Relaxed structures: P63/mmc TiSe(10-10) on F-43m YPtSb(110)

4 cells of TiSe(10-10) on 3 of YPtSb(110), with [0001] along [001]; the film is strained by +2.0% and −2.8% in the plane and +1.2% along its normal. The learned potential PET-MAD placed the film on the substrate, for up to three pairs of terminations. DFT then relaxed up to 6 Å on each side of the interface, with the rest of the substrate held and the rest of the film rigid, and the same atoms of each slab alone.

The interface (30 Pt, 30 Sb, 32 Se, 32 Ti and 30 Y atoms), relaxed in r2SCAN+rVV10:
154
Lattice="0 6.5655 0 -13.9276 0 0 0 0 48" pbc="T T F"
Sb -11.607 6.561 7.011
Sb -6.965 6.561 7.011
Sb -2.322 6.561 7.011
Y -11.604 3.272 7.112
Y -6.962 3.272 7.112
Y -2.319 3.272 7.112
Pt -13.925 4.957 7.306
Pt -9.283 4.957 7.306
Pt -4.64 4.957 7.306
Y -9.285 0.022 9.435
Y -4.642 0.022 9.435
Y 0 0.022 9.435
Pt -11.609 1.679 9.415
Pt -6.966 1.679 9.415
Pt -2.324 1.679 9.415
Sb -9.286 3.266 9.441
Sb -4.643 3.266 9.441
Sb -0.001 3.266 9.441
Sb -11.606 0 11.753
Sb -6.964 0 11.753
Sb -2.321 0 11.753
Y -11.606 3.283 11.753
Y -6.964 3.283 11.753
Y -2.321 3.283 11.753
Pt -9.285 4.924 11.753
Pt -4.643 4.924 11.753
Pt 0 4.924 11.753
Y -9.285 0 14.074
Y -4.643 0 14.074
Y 0 0 14.074
Pt -11.606 1.641 14.074
Pt -6.964 1.641 14.074
Pt -2.321 1.641 14.074
Sb -9.285 3.283 14.074
Sb -4.643 3.283 14.074
Sb 0 3.283 14.074
Sb -11.606 0 16.395
Sb -6.964 0 16.395
Sb -2.321 0 16.395
Y -11.606 3.283 16.395
Y -6.964 3.283 16.395
Y -2.321 3.283 16.395
Pt -9.285 4.924 16.395
Pt -4.643 4.924 16.395
Pt 0 4.924 16.395
Y -9.285 0 18.717
Y -4.643 0 18.717
Y 0 0 18.717
Pt -11.606 1.641 18.717
Pt -6.964 1.641 18.717
Pt -2.321 1.641 18.717
Sb -9.285 3.283 18.717
Sb -4.643 3.283 18.717
Sb 0 3.283 18.717
Sb -11.606 0 21.038
Sb -6.964 0 21.038
Sb -2.321 0 21.038
Y -11.606 3.283 21.038
Y -6.964 3.283 21.038
Y -2.321 3.283 21.038
Pt -9.285 4.924 21.038
Pt -4.643 4.924 21.038
Pt 0 4.924 21.038
Y -9.285 0 23.359
Y -4.643 0 23.359
Y 0 0 23.359
Pt -11.606 1.641 23.359
Pt -6.964 1.641 23.359
Pt -2.321 1.641 23.359
Sb -9.285 3.283 23.359
Sb -4.643 3.283 23.359
Sb 0 3.283 23.359
Pt -4.647 4.946 25.619
Sb -11.615 6.457 25.575
Sb -7.013 0.029 25.712
Sb -2.278 0.02 25.695
Y -6.974 3.283 25.682
Y -2.325 3.276 25.698
Pt -13.923 4.882 25.662
Pt -9.3 4.888 25.663
Y -11.607 3.11 25.827
Y -4.625 0.211 27.837
Y -13.756 0.184 27.893
Y -9.499 0.181 27.892
Sb -4.672 3.349 27.892
Sb -13.898 3.308 27.998
Sb -9.314 3.304 28.003
Pt -6.984 1.836 28.115
Pt -2.326 1.923 28.193
Pt -11.618 2.308 29.117
Se -11.655 5.949 29.801
Ti -6.556 3.597 30.05
Se -1.294 5.809 30.035
Ti -2.891 3.643 30.101
Se -8.132 5.82 30.083
Se -4.722 5.71 30.289
Ti -10.04 4.048 30.59
Ti -13.282 4.061 30.609
Ti -6.46 0.826 31.213
Ti -2.96 0.82 31.215
Ti -10.102 0.939 31.22
Ti -13.211 0.952 31.204
Se -4.71 2.662 31.822
Se -8.224 2.646 31.87
Se -1.185 2.643 31.863
Se -11.663 2.789 32.132
Se -13.401 5.684 32.968
Se -9.953 5.683 32.987
Se -6.465 5.74 33.1
Se -2.956 5.732 33.091
Ti -11.679 0.864 33.727
Ti -8.206 0.901 33.743
Ti -1.223 0.898 33.733
Ti -4.709 0.918 33.758
Ti -8.224 4.181 34.198
Ti -4.71 4.196 34.217
Ti -1.196 4.177 34.189
Ti -11.686 4.176 34.27
Se -13.421 2.454 35.012
Se -9.934 2.46 35.016
Se -6.459 2.483 34.992
Se -2.962 2.479 34.992
Se -11.676 5.873 36.057
Se -8.194 5.873 36.057
Se -4.712 5.873 36.057
Se -1.23 5.873 36.057
Ti -13.418 0.897 37.076
Ti -9.936 0.897 37.076
Ti -6.454 0.897 37.076
Ti -2.972 0.897 37.076
Ti -13.418 4.274 37.07
Ti -9.936 4.274 37.07
Ti -6.454 4.274 37.07
Ti -2.972 4.274 37.07
Se -11.678 2.589 37.871
Se -8.196 2.589 37.871
Se -4.714 2.589 37.871
Se -1.232 2.589 37.871
Se -13.414 5.869 39.207
Se -9.932 5.869 39.207
Se -6.45 5.869 39.207
Se -2.968 5.869 39.207
Ti -11.674 1.144 39.827
Ti -8.192 1.144 39.827
Ti -4.71 1.144 39.827
Ti -1.228 1.144 39.827
Ti -11.673 4.025 39.831
Ti -8.191 4.025 39.831
Ti -4.709 4.025 39.831
Ti -1.227 4.025 39.831
Se -13.414 2.583 41.111
Se -9.932 2.583 41.111
Se -6.45 2.583 41.111
Se -2.969 2.583 41.111

The strained slab of P63/mmc TiSe(10-10) alone (32 Se and 32 Ti atoms), relaxed in r2SCAN+rVV10:
64
Lattice="0 6.5655 0 -13.9276 0 0 0 0 25.6" pbc="T T F"
Se -11.643 5.724 7.149
Se -4.679 5.724 7.149
Se -8.161 6.139 7.148
Se -1.197 6.139 7.148
Ti -13.074 0.871 8.292
Ti -6.11 0.871 8.292
Ti -9.592 4.425 8.291
Ti -2.628 4.425 8.291
Ti -10.215 0.835 8.457
Ti -3.251 0.835 8.457
Ti -13.698 4.462 8.456
Ti -6.734 4.462 8.456
Se -8.179 2.463 9.047
Se -1.216 2.463 9.047
Se -11.661 2.834 9.047
Se -4.697 2.834 9.047
Se -9.99 5.745 10.345
Se -3.026 5.745 10.345
Se -13.472 6.115 10.345
Se -6.508 6.115 10.345
Ti -11.481 1.075 11.047
Ti -4.517 1.075 11.047
Ti -7.999 4.22 11.05
Ti -1.035 4.22 11.05
Ti -8.535 1.002 11.293
Ti -1.571 1.002 11.293
Ti -12.016 4.295 11.296
Ti -5.053 4.295 11.296
Se -13.48 2.499 12.234
Se -6.517 2.499 12.235
Se -9.998 2.795 12.234
Se -3.035 2.795 12.234
Se -11.723 5.933 13.311
Se -8.241 5.933 13.311
Se -4.759 5.933 13.311
Se -1.277 5.933 13.311
Ti -13.465 0.958 14.33
Ti -9.983 0.958 14.33
Ti -6.501 0.958 14.33
Ti -3.019 0.958 14.33
Ti -13.465 4.335 14.324
Ti -9.983 4.335 14.324
Ti -6.501 4.335 14.324
Ti -3.019 4.335 14.324
Se -11.725 2.65 15.125
Se -8.244 2.65 15.125
Se -4.762 2.65 15.125
Se -1.28 2.65 15.125
Se -13.461 5.929 16.461
Se -9.979 5.929 16.461
Se -6.497 5.929 16.461
Se -3.015 5.929 16.461
Ti -11.721 1.205 17.081
Ti -8.239 1.205 17.081
Ti -4.757 1.205 17.081
Ti -1.276 1.205 17.081
Ti -11.72 4.086 17.085
Ti -8.238 4.086 17.085
Ti -4.756 4.086 17.085
Ti -1.274 4.086 17.085
Se -13.461 2.644 18.365
Se -9.98 2.644 18.365
Se -6.498 2.644 18.365
Se -3.016 2.644 18.365
